Relaxed structures: Zr3IrGa5

In Zr3IrGa5, every Zr atom was replaced by Sc, Ti or Ta. Each began in the structure of Zr3IrGa5, and the atoms and the lattice relaxed within its symmetry.

Zr3IrGa5 (P-62m), relaxed in LDA (VASP):
{"group": "P-62m", "cell": {"a": 6.586, "c": 3.98}, "sites": [["Ga", "2d", "1/3", "2/3", 0.5], ["Ga", "3g", 0, 0.752, 0.5], ["Ir", "1a", 0, 0, 0], ["Zr", "3f", 0, 0.4117, 0]]}

Zr3IrGa5 (P-62m), relaxed in MS-PBEl (VASP):
{"group": "P-62m", "cell": {"a": 6.694, "c": 4.006}, "sites": [["Ga", "2d", "1/3", "2/3", 0.5], ["Ga", "3g", 0, 0.7544, 0.5], ["Ir", "1a", 0, 0, 0], ["Zr", "3f", 0, 0.4089, 0]]}

Zr3IrGa5 (P-62m), relaxed in r2SCAN+SOC (our DFT code):
{"group": "P-62m", "cell": {"a": 6.675, "c": 4.042}, "sites": [["Ga", "2d", "1/3", "2/3", 0.5], ["Ga", "3g", 0, 0.7535, 0.5], ["Ir", "1a", 0, 0, 0], ["Zr", "3f", 0, 0.4093, 0]]}

Zr3IrGa5 (P-62m), relaxed in HSE06 (our DFT code):
{"group": "P-62m", "cell": {"a": 6.671, "c": 4.043}, "sites": [["Ga", "2d", "1/3", "2/3", 0.5], ["Ga", "3g", 0, 0.7542, 0.5], ["Ir", "1a", 0, 0, 0], ["Zr", "3f", 0, 0.4097, 0]]}

Zr3IrGa5 (P-62m), relaxed in optB88-vdW (SIESTA):
{"group": "P-62m", "cell": {"a": 6.743, "c": 4.062}, "sites": [["Ga", "2d", "1/3", "2/3", 0.5], ["Ga", "3g", 0, 0.7513, 0.5], ["Ir", "1a", 0, 0, 0], ["Zr", "3f", 0, 0.4084, 0]]}

Sc3IrGa5 (P-62m), relaxed in LDA (VASP):
{"group": "P-62m", "cell": {"a": 6.528, "c": 4.031}, "sites": [["Ga", "2d", "1/3", "2/3", 0.5], ["Ga", "3g", 0, 0.7554, 0.5], ["Ir", "1a", 0, 0, 0], ["Sc", "3f", 0, 0.4182, 0]]}

Sc3IrGa5 (P-62m), relaxed in r2SCAN+SOC (our DFT code):
{"group": "P-62m", "cell": {"a": 6.631, "c": 4.102}, "sites": [["Ga", "2d", "1/3", "2/3", 0.5], ["Ga", "3g", 0, 0.7575, 0.5], ["Ir", "1a", 0, 0, 0], ["Sc", "3f", 0, 0.4158, 0]]}

Sc3IrGa5 (P-62m), relaxed in HSE06 (our DFT code):
{"group": "P-62m", "cell": {"a": 6.649, "c": 4.106}, "sites": [["Ga", "2d", "1/3", "2/3", 0.5], ["Ga", "3g", 0, 0.7585, 0.5], ["Ir", "1a", 0, 0, 0], ["Sc", "3f", 0, 0.4161, 0]]}

Ti3IrGa5 (P-62m), relaxed in PBEsol (our DFT code):
{"group": "P-62m", "cell": {"a": 6.457, "c": 3.844}, "sites": [["Ga", "2d", "1/3", "2/3", 0.5], ["Ga", "3g", 0, 0.7458, 0.5], ["Ir", "1a", 0, 0, 0], ["Ti", "3f", 0, 0.4086, 0]]}

Ti3IrGa5 (P-62m), relaxed in LDA (VASP):
{"group": "P-62m", "cell": {"a": 6.402, "c": 3.808}, "sites": [["Ga", "2d", "1/3", "2/3", 0.5], ["Ga", "3g", 0, 0.7445, 0.5], ["Ir", "1a", 0, 0, 0], ["Ti", "3f", 0, 0.4098, 0]]}

Ti3IrGa5 (P-62m), relaxed in MS-PBEl (VASP):
{"group": "P-62m", "cell": {"a": 6.524, "c": 3.845}, "sites": [["Ga", "2d", "1/3", "2/3", 0.5], ["Ga", "3g", 0, 0.7438, 0.5], ["Ir", "1a", 0, 0, 0], ["Ti", "3f", 0, 0.4031, 0]]}

Ti3IrGa5 (P-62m), relaxed in r2SCAN+SOC (our DFT code):
{"group": "P-62m", "cell": {"a": 6.489, "c": 3.871}, "sites": [["Ga", "2d", "1/3", "2/3", 0.5], ["Ga", "3g", 0, 0.7461, 0.5], ["Ir", "1a", 0, 0, 0], ["Ti", "3f", 0, 0.4055, 0]]}

Ti3IrGa5 (P-62m), relaxed in HSE06 (our DFT code):
{"group": "P-62m", "cell": {"a": 6.484, "c": 3.873}, "sites": [["Ga", "2d", "1/3", "2/3", 0.5], ["Ga", "3g", 0, 0.7473, 0.5], ["Ir", "1a", 0, 0, 0], ["Ti", "3f", 0, 0.4056, 0]]}

Ti3IrGa5 (P-62m), relaxed in optB88-vdW (SIESTA):
{"group": "P-62m", "cell": {"a": 6.583, "c": 3.883}, "sites": [["Ga", "2d", "1/3", "2/3", 0.5], ["Ga", "3g", 0, 0.744, 0.5], ["Ir", "1a", 0, 0, 0], ["Ti", "3f", 0, 0.4039, 0]]}

Ta3IrGa5 (P-62m), relaxed in PBEsol (our DFT code):
{"group": "P-62m", "cell": {"a": 6.534, "c": 3.788}, "sites": [["Ga", "2d", "1/3", "2/3", 0.5], ["Ga", "3g", 0, 0.7439, 0.5], ["Ir", "1a", 0, 0, 0], ["Ta", "3f", 0, 0.4111, 0]]}

Ta3IrGa5 (P-62m), relaxed in LDA (VASP):
{"group": "P-62m", "cell": {"a": 6.491, "c": 3.761}, "sites": [["Ga", "2d", "1/3", "2/3", 0.5], ["Ga", "3g", 0, 0.7431, 0.5], ["Ir", "1a", 0, 0, 0], ["Ta", "3f", 0, 0.4123, 0]]}

Ta3IrGa5 (P-62m), relaxed in r2SCAN+SOC (our DFT code):
{"group": "P-62m", "cell": {"a": 6.552, "c": 3.809}, "sites": [["Ga", "2d", "1/3", "2/3", 0.5], ["Ga", "3g", 0, 0.7447, 0.5], ["Ir", "1a", 0, 0, 0], ["Ta", "3f", 0, 0.411, 0]]}

Ta3IrGa5 (P-62m), relaxed in HSE06 (our DFT code):
{"group": "P-62m", "cell": {"a": 6.544, "c": 3.83}, "sites": [["Ga", "2d", "1/3", "2/3", 0.5], ["Ga", "3g", 0, 0.7455, 0.5], ["Ir", "1a", 0, 0, 0], ["Ta", "3f", 0, 0.4098, 0]]}

Ti3IrGa5 (P-62m), held on the lattice of Zr3IrGa5, relaxed in r2SCAN (our DFT code):
{"group": "P-62m", "cell": {"a": 6.672, "c": 4.045}, "sites": [["Ga", "2d", "1/3", "2/3", 0.5], ["Ga", "3g", 0, 0.7491, 0.5], ["Ir", "1a", 0, 0, 0], ["Ti", "3f", 0, 0.3949, 0]]}

Ti3IrGa5 (P-62m), held on the lattice of Zr3IrGa5, relaxed in PBEsol (our DFT code):
{"group": "P-62m", "cell": {"a": 6.635, "c": 4.01}, "sites": [["Ga", "2d", "1/3", "2/3", 0.5], ["Ga", "3g", 0, 0.749, 0.5], ["Ir", "1a", 0, 0, 0], ["Ti", "3f", 0, 0.3991, 0]]}

Ti3IrGa5 (P-62m), held on the lattice of Zr3IrGa5, relaxed in LDA (VASP):
{"group": "P-62m", "cell": {"a": 6.585, "c": 3.98}, "sites": [["Ga", "2d", "1/3", "2/3", 0.5], ["Ga", "3g", 0, 0.7479, 0.5], ["Ir", "1a", 0, 0, 0], ["Ti", "3f", 0, 0.4007, 0]]}

Ti3IrGa5 (P-62m), held on the lattice of Zr3IrGa5, relaxed in r2SCAN+SOC (our DFT code):
{"group": "P-62m", "cell": {"a": 6.675, "c": 4.042}, "sites": [["Ga", "2d", "1/3", "2/3", 0.5], ["Ga", "3g", 0, 0.7491, 0.5], ["Ir", "1a", 0, 0, 0], ["Ti", "3f", 0, 0.3948, 0]]}

Ti3IrGa5 (P-62m), held on the lattice of Zr3IrGa5, relaxed in HSE06 (our DFT code):
{"group": "P-62m", "cell": {"a": 6.671, "c": 4.043}, "sites": [["Ga", "2d", "1/3", "2/3", 0.5], ["Ga", "3g", 0, 0.7502, 0.5], ["Ir", "1a", 0, 0, 0], ["Ti", "3f", 0, 0.3923, 0]]}
